Relaxed structures from a DFT study of Au on Rh's site at the 1/2⟨110⟩ edge dislocation in Rh (Fm-3m)

They can include metastable forms and reference structures, such as a clean host or a free molecule. Learned potentials proposed many of the starting structures, and made any amorphous part.

The defect in the dipole's cell (AuRh743), relaxed in PBEsol with the first 506 atoms held:
744
Lattice="41.6992 0 0 0.0692 26.1953 2.3156 0 0 9.2623" pbc="T T T"
Rh 16.78 1.034 0.742
Rh 14 1.176 0.719
Rh 38.925 1.153 0.724
Rh 0.006 1.285 0.7
Rh 11.214 1.309 0.691
Rh 2.791 1.379 0.671
Rh 5.601 1.407 0.656
Rh 8.422 1.389 0.664
Rh 22.491 7.32 0.716
Rh 25.157 7.276 0.715
Rh 27.825 7.275 0.715
Rh 30.493 7.317 0.715
Rh 19.832 7.403 0.717
Rh 33.156 7.396 0.716
Rh 17.188 7.516 0.725
Rh 35.806 7.503 0.72
Rh 38.43 7.634 0.739
Rh 19.55 0.901 0.766
Rh 14.578 7.658 0.751
Rh 12.017 7.824 0.811
Rh 41.007 7.792 0.788
Rh 1.848 7.905 0.868
Rh 4.384 7.889 0.949
Rh 9.481 7.899 0.9
Rh 6.939 7.875 0.963
Rh 7.033 3.547 1.344
Rh 12.718 3.399 1.441
Rh 1.308 3.503 1.411
Rh 9.903 3.521 1.391
Rh 4.162 3.551 1.354
Rh 20.998 3.008 1.517
Rh 18.252 3.119 1.499
Rh 37.447 3.234 1.481
Rh 15.493 3.253 1.474
Rh 40.213 3.371 1.452
Rh 21.224 9.548 1.485
Rh 23.859 9.484 1.477
Rh 26.498 9.463 1.474
Rh 29.138 9.481 1.477
Rh 31.776 9.541 1.483
Rh 18.597 9.649 1.496
Rh 34.407 9.638 1.492
Rh 15.987 9.783 1.515
Rh 37.022 9.764 1.509
Rh 13.395 9.936 1.548
Rh 39.62 9.91 1.537
Rh 18.775 16.253 1.508
Rh 16.181 16.405 1.539
Rh 0.509 10.043 1.577
Rh 3.093 10.103 1.615
Rh 5.663 10.103 1.632
Rh 8.229 10.099 1.623
Rh 10.809 10.058 1.59
Rh 13.569 16.535 1.557
Rh 39.457 16.518 1.558
Rh 0.388 16.619 1.567
Rh 10.941 16.633 1.568
Rh 3.026 16.684 1.574
Rh 5.665 16.708 1.577
Rh 8.304 16.691 1.575
Rh 5.607 5.671 1.94
Rh 2.731 5.662 2.002
Rh 8.459 5.662 1.965
Rh 11.401 5.601 2.108
Rh 16.992 5.339 2.244
Rh 35.967 5.327 2.25
Rh 14.24 5.472 2.208
Rh 38.702 5.452 2.223
Rh 41.498 5.583 2.156
Rh 22.575 11.704 2.241
Rh 7.062 25.436 2.25
Rh 22.426 5.138 2.272
Rh 25.132 5.09 2.277
Rh 27.836 5.09 2.277
Rh 30.541 5.136 2.273
Rh 19.714 5.225 2.262
Rh 33.25 5.219 2.264
Rh 19.958 11.789 2.258
Rh 17.351 11.916 2.278
Rh 38.263 12.043 2.299
Rh 14.754 12.065 2.305
Rh 12.157 12.201 2.336
Rh 40.862 12.181 2.328
Rh 17.592 18.531 2.305
Rh 14.976 18.669 2.328
Rh 1.667 18.846 2.336
Rh 12.33 18.779 2.334
Rh 40.704 18.763 2.335
Rh 4.334 18.893 2.336
Rh 7.002 18.897 2.336
Rh 9.669 18.858 2.336
Rh 18.145 25.012 2.33
Rh 15.367 25.154 2.306
Rh 12.598 25.284 2.283
Rh 40.458 25.262 2.287
Rh 1.52 25.368 2.266
Rh 4.286 25.429 2.251
Rh 9.834 25.385 2.261
Rh 1.765 12.274 2.36
Rh 4.365 12.309 2.383
Rh 6.959 12.308 2.386
Rh 9.555 12.281 2.368
Rh 15.391 1.105 3.046
Rh 12.607 1.247 3.021
Rh 40.314 1.221 3.028
Rh 1.398 1.339 3
Rh 4.191 1.401 2.976
Rh 7.014 1.404 2.972
Rh 9.82 1.358 2.991
Rh 23.824 7.293 3.031
Rh 26.491 7.27 3.03
Rh 29.16 7.291 3.031
Rh 21.16 7.357 3.032
Rh 31.826 7.352 3.031
Rh 34.484 7.447 3.033
Rh 18.507 7.456 3.035
Rh 15.878 7.583 3.05
Rh 37.122 7.566 3.042
Rh 18.166 0.966 3.069
Rh 13.291 7.742 3.093
Rh 39.725 7.71 3.074
Rh 0.58 7.864 3.14
Rh 18.713 14.05 3.051
Rh 16.117 14.2 3.079
Rh 13.514 14.338 3.102
Rh 39.507 14.319 3.099
Rh 0.423 14.427 3.116
Rh 10.9 14.44 3.12
Rh 3.044 14.491 3.131
Rh 5.663 14.512 3.139
Rh 8.281 14.496 3.134
Rh 16.527 20.783 3.133
Rh 13.798 20.905 3.111
Rh 0.26 20.987 3.099
Rh 11.084 21.003 3.098
Rh 2.967 21.057 3.092
Rh 5.671 21.086 3.089
Rh 8.376 21.067 3.091
Rh 3.115 7.908 3.229
Rh 10.748 7.88 3.169
Rh 5.66 7.875 3.282
Rh 8.213 7.888 3.255
Rh 2.727 3.541 3.696
Rh 5.598 3.55 3.658
Rh 8.47 3.543 3.677
Rh 11.318 3.47 3.736
Rh 22.369 2.965 3.84
Rh 19.627 3.06 3.824
Rh 16.875 3.184 3.803
Rh 36.07 3.17 3.808
Rh 14.108 3.325 3.774
Rh 38.828 3.302 3.783
Rh 41.604 3.441 3.75
Rh 22.541 9.511 3.796
Rh 25.179 9.468 3.791
Rh 27.818 9.467 3.79
Rh 30.457 9.506 3.795
Rh 19.909 9.594 3.805
Rh 33.093 9.586 3.803
Rh 17.29 9.713 3.82
Rh 35.717 9.698 3.815
Rh 38.323 9.835 3.837
Rh 14.689 9.859 3.846
Rh 17.48 16.331 3.841
Rh 1.567 23.199 3.843
Rh 9.782 23.215 3.841
Rh 4.304 23.256 3.836
Rh 7.043 23.263 3.835
Rh 12.102 10.006 3.884
Rh 40.914 9.983 3.872
Rh 1.802 10.084 3.913
Rh 4.38 10.106 3.942
Rh 6.945 10.101 3.946
Rh 9.517 10.087 3.924
Rh 14.877 16.474 3.865
Rh 12.256 16.589 3.879
Rh 40.77 16.573 3.879
Rh 1.706 16.656 3.886
Rh 4.346 16.701 3.892
Rh 6.985 16.704 3.892
Rh 9.623 16.667 3.887
Rh 18.038 22.864 3.904
Rh 15.274 23.003 3.876
Rh 12.524 23.124 3.856
Rh 40.526 23.104 3.858
Rh 9.921 5.642 4.338
Rh 4.181 5.672 4.271
Rh 7.027 5.668 4.258
Rh 1.252 5.631 4.398
Rh 15.623 5.404 4.545
Rh 12.839 5.542 4.488
Rh 40.089 5.519 4.515
Rh 23.779 5.109 4.591
Rh 26.484 5.084 4.593
Rh 29.188 5.107 4.591
Rh 21.071 5.178 4.583
Rh 31.895 5.173 4.585
Rh 18.355 5.279 4.57
Rh 34.607 5.27 4.573
Rh 37.33 5.388 4.554
Rh 21.266 11.741 4.565
Rh 18.653 11.848 4.583
Rh 16.052 11.989 4.606
Rh 36.964 11.971 4.602
Rh 13.456 12.138 4.636
Rh 39.562 12.115 4.629
Rh 18.882 18.449 4.597
Rh 16.289 18.604 4.635
Rh 13.655 18.728 4.648
Rh 16.755 25.083 4.633
Rh 13.981 25.221 4.61
Rh 39.076 25.2 4.614
Rh 0.14 25.319 4.592
Rh 11.216 25.34 4.587
Rh 2.901 25.405 4.573
Rh 5.673 25.44 4.565
Rh 8.449 25.417 4.569
Rh 0.464 12.235 4.659
Rh 10.856 12.248 4.668
Rh 3.066 12.298 4.689
Rh 5.662 12.311 4.703
Rh 8.256 12.3 4.695
Rh 0.334 18.808 4.651
Rh 11.001 18.823 4.651
Rh 3 18.874 4.652
Rh 5.669 18.9 4.652
Rh 8.336 18.883 4.652
Rh 19.538 24.941 4.658
Rh 0.006 1.285 5.331
Rh 11.214 1.309 5.322
Rh 2.791 1.379 5.302
Rh 5.601 1.407 5.287
Rh 8.422 1.389 5.295
Rh 22.491 7.32 5.347
Rh 25.157 7.276 5.346
Rh 27.825 7.275 5.346
Rh 30.493 7.317 5.347
Rh 19.832 7.403 5.348
Rh 33.156 7.396 5.347
Rh 20.012 13.984 5.35
Rh 19.55 0.901 5.397
Rh 16.78 1.034 5.373
Rh 14 1.176 5.35
Rh 38.925 1.153 5.355
Rh 17.188 7.516 5.356
Rh 35.806 7.503 5.351
Rh 38.43 7.634 5.37
Rh 14.578 7.658 5.382
Rh 12.017 7.824 5.443
Rh 41.007 7.792 5.419
Rh 17.415 14.124 5.381
Rh 14.817 14.272 5.407
Rh 38.204 14.253 5.405
Rh 12.208 14.394 5.427
Rh 40.813 14.378 5.423
Rh 1.733 14.465 5.44
Rh 9.59 14.474 5.443
Rh 15.16 20.847 5.436
Rh 40.603 20.94 5.42
Rh 1.614 21.026 5.41
Rh 9.729 21.04 5.409
Rh 12.44 20.958 5.419
Rh 4.32 21.077 5.406
Rh 7.023 21.083 5.405
Rh 1.848 7.905 5.5
Rh 9.481 7.899 5.531
Rh 4.354 14.506 5.452
Rh 6.972 14.509 5.454
Rh 17.906 20.715 5.468
Rh 4.384 7.889 5.58
Rh 6.939 7.875 5.594
Rh 1.308 3.503 6.042
Rh 7.033 3.547 5.975
Rh 9.903 3.521 6.022
Rh 4.162 3.551 5.985
Rh 20.998 3.008 6.148
Rh 18.252 3.119 6.13
Rh 37.447 3.234 6.112
Rh 15.493 3.252 6.105
Rh 12.718 3.399 6.072
Rh 40.213 3.371 6.083
Rh 21.224 9.548 6.116
Rh 23.859 9.484 6.108
Rh 26.498 9.463 6.105
Rh 29.138 9.481 6.108
Rh 31.776 9.541 6.114
Rh 18.597 9.649 6.127
Rh 34.407 9.638 6.123
Rh 15.987 9.783 6.147
Rh 37.022 9.764 6.14
Rh 18.775 16.253 6.139
Rh 5.673 23.266 6.15
Rh 13.395 9.936 6.179
Rh 39.62 9.91 6.169
Rh 0.509 10.043 6.208
Rh 3.093 10.103 6.246
Rh 10.809 10.058 6.221
Rh 16.181 16.405 6.17
Rh 13.569 16.535 6.188
Rh 39.457 16.518 6.189
Rh 0.388 16.619 6.198
Rh 10.941 16.633 6.199
Rh 3.026 16.684 6.205
Rh 5.665 16.708 6.208
Rh 8.304 16.691 6.206
Rh 16.654 22.935 6.205
Rh 13.897 23.066 6.181
Rh 0.198 23.155 6.166
Rh 2.935 23.233 6.154
Rh 8.413 23.245 6.153
Rh 11.152 23.174 6.163
Rh 5.663 10.103 6.263
Rh 8.229 10.099 6.254
Rh 2.731 5.662 6.633
Rh 5.607 5.671 6.571
Rh 8.459 5.662 6.597
Rh 11.401 5.601 6.739
Rh 14.24 5.472 6.839
Rh 41.498 5.583 6.787
Rh 22.426 5.138 6.903
Rh 25.132 5.09 6.908
Rh 27.836 5.09 6.908
Rh 30.541 5.136 6.904
Rh 19.714 5.225 6.893
Rh 33.25 5.219 6.895
Rh 16.992 5.339 6.875
Rh 35.967 5.327 6.881
Rh 38.702 5.452 6.854
Rh 22.575 11.704 6.872
Rh 19.958 11.789 6.889
Rh 17.351 11.916 6.909
Rh 38.263 12.043 6.93
Rh 14.754 12.065 6.936
Rh 17.592 18.531 6.936
Rh 15.367 25.154 6.937
Rh 12.598 25.284 6.914
Rh 40.458 25.262 6.919
Rh 1.52 25.368 6.897
Rh 4.286 25.429 6.883
Rh 7.062 25.436 6.881
Rh 9.834 25.385 6.892
Rh 12.157 12.201 6.967
Rh 40.862 12.181 6.959
Rh 1.765 12.274 6.991
Rh 4.365 12.309 7.014
Rh 6.959 12.308 7.017
Rh 9.555 12.281 6.999
Rh 14.976 18.669 6.959
Rh 1.667 18.846 6.967
Rh 12.33 18.779 6.965
Rh 40.704 18.763 6.967
Rh 4.334 18.893 6.967
Rh 7.002 18.897 6.967
Rh 9.669 18.858 6.967
Rh 18.145 25.012 6.961
Rh 1.398 1.339 7.631
Rh 4.191 1.401 7.607
Rh 7.014 1.404 7.603
Rh 9.82 1.358 7.622
Rh 18.166 0.966 7.7
Rh 15.391 1.105 7.677
Rh 12.607 1.247 7.652
Rh 40.314 1.221 7.659
Rh 23.824 7.293 7.662
Rh 26.491 7.27 7.661
Rh 29.16 7.291 7.662
Rh 21.16 7.357 7.663
Rh 31.826 7.352 7.662
Rh 34.484 7.447 7.663
Rh 18.507 7.456 7.666
Rh 15.878 7.583 7.681
Rh 37.122 7.566 7.673
Rh 13.291 7.742 7.723
Rh 39.725 7.71 7.705
Rh 18.713 14.05 7.682
Rh 16.117 14.2 7.711
Rh 13.514 14.338 7.733
Rh 39.507 14.319 7.73
Rh 0.423 14.427 7.747
Rh 13.798 20.905 7.742
Rh 0.26 20.987 7.73
Rh 11.084 21.003 7.729
Rh 2.967 21.057 7.723
Rh 5.671 21.086 7.721
Rh 8.376 21.067 7.722
Rh 0.58 7.864 7.771
Rh 10.748 7.88 7.8
Rh 10.9 14.44 7.751
Rh 3.044 14.491 7.762
Rh 5.663 14.512 7.77
Rh 8.281 14.496 7.765
Rh 16.527 20.783 7.764
Rh 3.115 7.909 7.86
Rh 5.66 7.875 7.913
Rh 8.213 7.888 7.885
Rh 2.727 3.541 8.327
Rh 5.598 3.55 8.288
Rh 8.47 3.543 8.308
Rh 16.874 3.183 8.434
Rh 36.07 3.17 8.439
Rh 14.108 3.325 8.405
Rh 38.828 3.302 8.414
Rh 41.604 3.441 8.381
Rh 11.318 3.469 8.366
Rh 22.541 9.511 8.427
Rh 25.179 9.468 8.421
Rh 27.818 9.467 8.421
Rh 30.457 9.506 8.426
Rh 19.909 9.594 8.436
Rh 33.093 9.586 8.434
Rh 35.717 9.698 8.446
Rh 22.369 2.965 8.471
Rh 19.627 3.06 8.455
Rh 17.29 9.713 8.451
Rh 38.323 9.835 8.468
Rh 14.689 9.859 8.477
Rh 12.102 10.006 8.515
Rh 40.914 9.983 8.503
Rh 1.802 10.084 8.544
Rh 17.48 16.331 8.471
Rh 14.877 16.474 8.496
Rh 12.256 16.589 8.51
Rh 40.77 16.573 8.51
Rh 1.706 16.656 8.517
Rh 4.346 16.701 8.523
Rh 6.985 16.704 8.523
Rh 9.623 16.667 8.518
Rh 18.038 22.864 8.535
Rh 15.274 23.003 8.507
Rh 12.524 23.124 8.487
Rh 40.526 23.104 8.489
Rh 1.567 23.199 8.474
Rh 9.782 23.215 8.472
Rh 4.304 23.256 8.467
Rh 7.043 23.263 8.466
Rh 4.38 10.106 8.573
Rh 6.945 10.101 8.577
Rh 9.517 10.087 8.555
Rh 4.181 5.672 8.902
Rh 7.027 5.668 8.889
Rh 1.251 5.631 9.029
Rh 9.921 5.642 8.969
Rh 12.839 5.542 9.119
Rh 40.089 5.519 9.145
Rh 23.779 5.109 9.221
Rh 26.484 5.084 9.224
Rh 29.188 5.107 9.222
Rh 21.071 5.178 9.214
Rh 31.895 5.173 9.216
Rh 18.355 5.279 9.201
Rh 34.607 5.27 9.204
Rh 15.623 5.404 9.176
Rh 37.33 5.388 9.185
Rh 21.266 11.741 9.196
Rh 18.653 11.848 9.214
Rh 16.052 11.989 9.237
Rh 36.964 11.971 9.233
Rh 18.882 18.449 9.228
Rh 13.981 25.221 9.241
Rh 39.076 25.2 9.245
Rh 0.14 25.319 9.223
Rh 11.216 25.34 9.218
Rh 2.901 25.405 9.204
Rh 5.673 25.44 9.196
Rh 8.449 25.417 9.2
Rh 13.456 12.138 9.266
Rh 39.562 12.115 9.259
Rh 0.464 12.235 9.29
Rh 10.856 12.248 9.299
Rh 3.066 12.298 9.32
Rh 5.662 12.311 9.334
Rh 8.256 12.3 9.326
Rh 16.289 18.604 9.266
Rh 13.655 18.728 9.279
Rh 0.334 18.808 9.282
Rh 11.001 18.823 9.282
Rh 3 18.874 9.282
Rh 5.669 18.9 9.283
Rh 8.336 18.883 9.282
Rh 19.538 24.941 9.289
Rh 16.755 25.083 9.264
Rh 20.012 13.984 9.981
Rh 17.415 14.124 10.012
Rh 14.817 14.272 10.038
Rh 38.204 14.253 10.035
Rh 1.614 21.026 10.041
Rh 9.729 21.04 10.04
Rh 12.44 20.958 10.05
Rh 4.32 21.078 10.036
Rh 7.023 21.083 10.036
Rh 12.208 14.394 10.057
Rh 40.813 14.378 10.054
Rh 1.733 14.465 10.071
Rh 4.354 14.506 10.083
Rh 6.972 14.509 10.085
Rh 9.59 14.474 10.074
Rh 17.906 20.715 10.099
Rh 15.16 20.847 10.066
Rh 40.603 20.94 10.051
Rh 16.654 22.935 10.836
Rh 13.897 23.066 10.812
Rh 0.198 23.155 10.796
Rh 2.935 23.233 10.785
Rh 8.413 23.245 10.784
Rh 11.152 23.174 10.794
Rh 5.673 23.266 10.781
Rh 36.157 1.024 0.744
Rh 25.089 0.734 0.796
Rh 27.866 0.733 0.795
Rh 22.315 0.798 0.787
Rh 30.629 0.793 0.781
Rh 33.391 0.898 0.761
Rh 23.939 16.07 1.434
Rh 26.504 16.057 1.424
Rh 29.073 16.054 1.44
Rh 23.739 2.933 1.528
Rh 26.479 2.902 1.53
Rh 29.216 2.929 1.525
Rh 31.954 3.004 1.516
Rh 34.698 3.113 1.502
Rh 21.359 16.123 1.468
Rh 31.66 16.108 1.477
Rh 34.245 16.249 1.515
Rh 36.842 16.391 1.542
Rh 25.228 18.284 2.101
Rh 27.776 18.27 2.111
Rh 25.193 11.661 2.231
Rh 27.812 11.658 2.232
Rh 30.433 11.695 2.244
Rh 30.32 18.215 2.214
Rh 22.692 18.27 2.167
Rh 20.158 18.366 2.25
Rh 33.053 11.78 2.259
Rh 35.662 11.902 2.276
Rh 32.852 18.371 2.269
Rh 35.432 18.523 2.315
Rh 38.056 18.652 2.331
Rh 32.155 24.883 2.349
Rh 34.934 25.011 2.327
Rh 37.698 25.139 2.308
Rh 23.715 24.792 2.383
Rh 26.535 24.763 2.391
Rh 29.358 24.772 2.368
Rh 20.929 24.879 2.356
Rh 37.541 1.088 3.05
Rh 21.311 13.932 3.018
Rh 23.91 13.872 2.991
Rh 26.504 13.852 2.982
Rh 29.101 13.861 2.996
Rh 31.705 13.92 3.025
Rh 26.476 0.726 3.113
Rh 20.932 0.845 3.092
Rh 23.699 0.761 3.108
Rh 29.248 0.752 3.106
Rh 32.01 0.841 3.087
Rh 34.774 0.96 3.068
Rh 34.305 14.043 3.054
Rh 36.903 14.184 3.078
Rh 36.536 20.769 3.126
Rh 39.251 20.887 3.109
Rh 19.3 20.646 3.182
Rh 33.783 20.642 3.163
Rh 22.191 20.538 3.319
Rh 30.958 20.518 3.308
Rh 25.097 20.498 3.424
Rh 27.924 20.483 3.437
Rh 25.223 16.062 3.741
Rh 27.787 16.054 3.744
Rh 25.11 2.91 3.844
Rh 27.848 2.908 3.844
Rh 30.584 2.962 3.837
Rh 33.324 3.055 3.824
Rh 22.65 16.086 3.764
Rh 30.365 16.068 3.777
Rh 20.067 16.18 3.804
Rh 32.952 16.175 3.814
Rh 35.542 16.321 3.846
Rh 38.147 16.457 3.867
Rh 20.821 22.72 3.94
Rh 32.263 22.725 3.928
Rh 35.034 22.86 3.896
Rh 37.786 22.988 3.875
Rh 23.655 22.632 3.995
Rh 26.524 22.62 4.019
Rh 29.425 22.6 3.965
Rh 23.959 18.272 4.442
Rh 26.504 18.282 4.412
Rh 26.502 11.655 4.545
Rh 21.427 18.301 4.526
Rh 29.049 18.255 4.462
Rh 23.884 11.677 4.55
Rh 29.122 11.672 4.553
Rh 31.744 11.732 4.567
Rh 34.359 11.838 4.583
Rh 31.583 18.289 4.554
Rh 34.138 18.45 4.612
Rh 36.74 18.589 4.641
Rh 39.377 18.71 4.65
Rh 36.315 25.074 4.633
Rh 22.321 24.826 4.686
Rh 25.121 24.77 4.707
Rh 27.958 24.757 4.696
Rh 30.75 24.819 4.67
Rh 33.542 24.943 4.653
Rh 22.611 13.895 5.319
Rh 25.208 13.858 5.3
Rh 27.801 13.854 5.301
Rh 30.402 13.886 5.324
Rh 25.086 0.736 5.428
Rh 27.864 0.733 5.425
Rh 22.315 0.796 5.417
Rh 30.631 0.794 5.412
Rh 33.392 0.898 5.393
Rh 36.156 1.023 5.374
Rh 33.005 13.977 5.356
Rh 35.604 14.113 5.382
Rh 37.893 20.83 5.432
Rh 32.401 20.579 5.507
Rh 35.172 20.707 5.454
Rh 20.724 20.583 5.552
Rh 23.655 20.51 5.702
Rh 26.518 20.497 5.737
Rh 29.415 20.499 5.695
Rh 31.953 3.005 6.147
Rh 34.697 3.112 6.132
Rh 21.359 16.123 6.099
Rh 23.938 16.069 6.065
Rh 26.504 16.059 6.055
Rh 29.073 16.056 6.072
Rh 31.658 16.114 6.111
Rh 34.245 16.25 6.147
Rh 23.74 2.931 6.158
Rh 26.479 2.901 6.161
Rh 29.216 2.929 6.158
Rh 36.842 16.392 6.174
Rh 19.425 22.791 6.236
Rh 33.654 22.796 6.227
Rh 36.411 22.926 6.201
Rh 39.158 23.048 6.181
Rh 25.089 22.624 6.329
Rh 27.973 22.609 6.318
Rh 22.23 22.662 6.281
Rh 30.856 22.653 6.252
Rh 25.228 18.284 6.73
Rh 27.779 18.275 6.74
Rh 22.692 18.27 6.798
Rh 30.312 18.251 6.822
Rh 25.192 11.66 6.861
Rh 27.811 11.658 6.863
Rh 30.433 11.694 6.875
Rh 33.053 11.779 6.89
Rh 35.662 11.903 6.908
Rh 20.158 18.366 6.881
Rh 32.851 18.372 6.903
Rh 35.433 18.524 6.946
Rh 37.698 25.138 6.939
Rh 38.056 18.652 6.962
Rh 23.719 24.789 7.013
Rh 26.54 24.759 7.018
Rh 29.359 24.779 6.999
Rh 20.929 24.878 6.987
Rh 32.148 24.877 6.974
Rh 34.93 25.008 6.957
Rh 21.311 13.932 7.65
Rh 23.911 13.871 7.622
Rh 26.504 13.853 7.613
Rh 29.101 13.859 7.625
Rh 26.476 0.727 7.743
Rh 20.932 0.845 7.723
Rh 23.698 0.761 7.74
Rh 29.248 0.754 7.736
Rh 32.012 0.844 7.718
Rh 34.775 0.96 7.699
Rh 37.541 1.089 7.681
Rh 31.704 13.921 7.655
Rh 34.304 14.044 7.685
Rh 36.903 14.184 7.71
Rh 39.253 20.887 7.741
Rh 19.3 20.646 7.814
Rh 33.795 20.645 7.784
Rh 36.537 20.77 7.756
Rh 22.191 20.537 7.948
Rh 31.004 20.52 7.856
Rh 25.097 20.502 8.041
Rh 27.914 20.496 8.028
Rh 27.784 16.043 8.373
Rh 22.65 16.086 8.396
Rh 25.221 16.064 8.372
Rh 30.367 16.065 8.402
Rh 20.067 16.18 8.435
Rh 32.949 16.179 8.445
Rh 25.109 2.91 8.476
Rh 27.847 2.908 8.476
Rh 30.584 2.961 8.469
Rh 33.325 3.056 8.456
Rh 35.541 16.322 8.477
Rh 38.147 16.458 8.498
Rh 35.035 22.861 8.528
Rh 37.786 22.988 8.506
Rh 23.655 22.632 8.626
Rh 26.528 22.62 8.65
Rh 29.436 22.64 8.569
Rh 20.822 22.72 8.571
Rh 32.255 22.728 8.558
Rh 26.503 18.291 9.038
Rh 29.034 18.203 9.08
Rh 23.958 18.274 9.073
Rh 23.884 11.677 9.181
Rh 26.501 11.655 9.176
Rh 29.122 11.67 9.184
Rh 31.744 11.732 9.198
Rh 34.359 11.837 9.214
Rh 21.426 18.301 9.157
Rh 31.57 18.302 9.186
Rh 34.133 18.452 9.243
Rh 36.739 18.59 9.272
Rh 39.376 18.711 9.281
Rh 22.323 24.826 9.316
Rh 25.123 24.77 9.334
Rh 27.958 24.757 9.328
Rh 30.756 24.823 9.305
Rh 33.543 24.944 9.282
Rh 36.315 25.074 9.263
Rh 27.801 13.85 9.933
Rh 22.611 13.894 9.95
Rh 25.208 13.858 9.93
Rh 30.402 13.883 9.956
Rh 33.005 13.975 9.986
Rh 35.604 14.113 10.013
Rh 32.446 20.571 10.128
Rh 35.177 20.708 10.087
Rh 37.892 20.83 10.063
Rh 20.731 20.584 10.186
Rh 23.656 20.513 10.333
Au 29.472 20.507 10.29
Rh 26.473 20.496 10.371
Rh 36.412 22.927 10.833
Rh 39.158 23.048 10.812
Rh 22.231 22.665 10.914
Rh 30.898 22.691 10.904
Rh 19.426 22.79 10.866
Rh 33.657 22.795 10.858
Rh 25.084 22.629 10.961
Rh 27.921 22.636 10.965
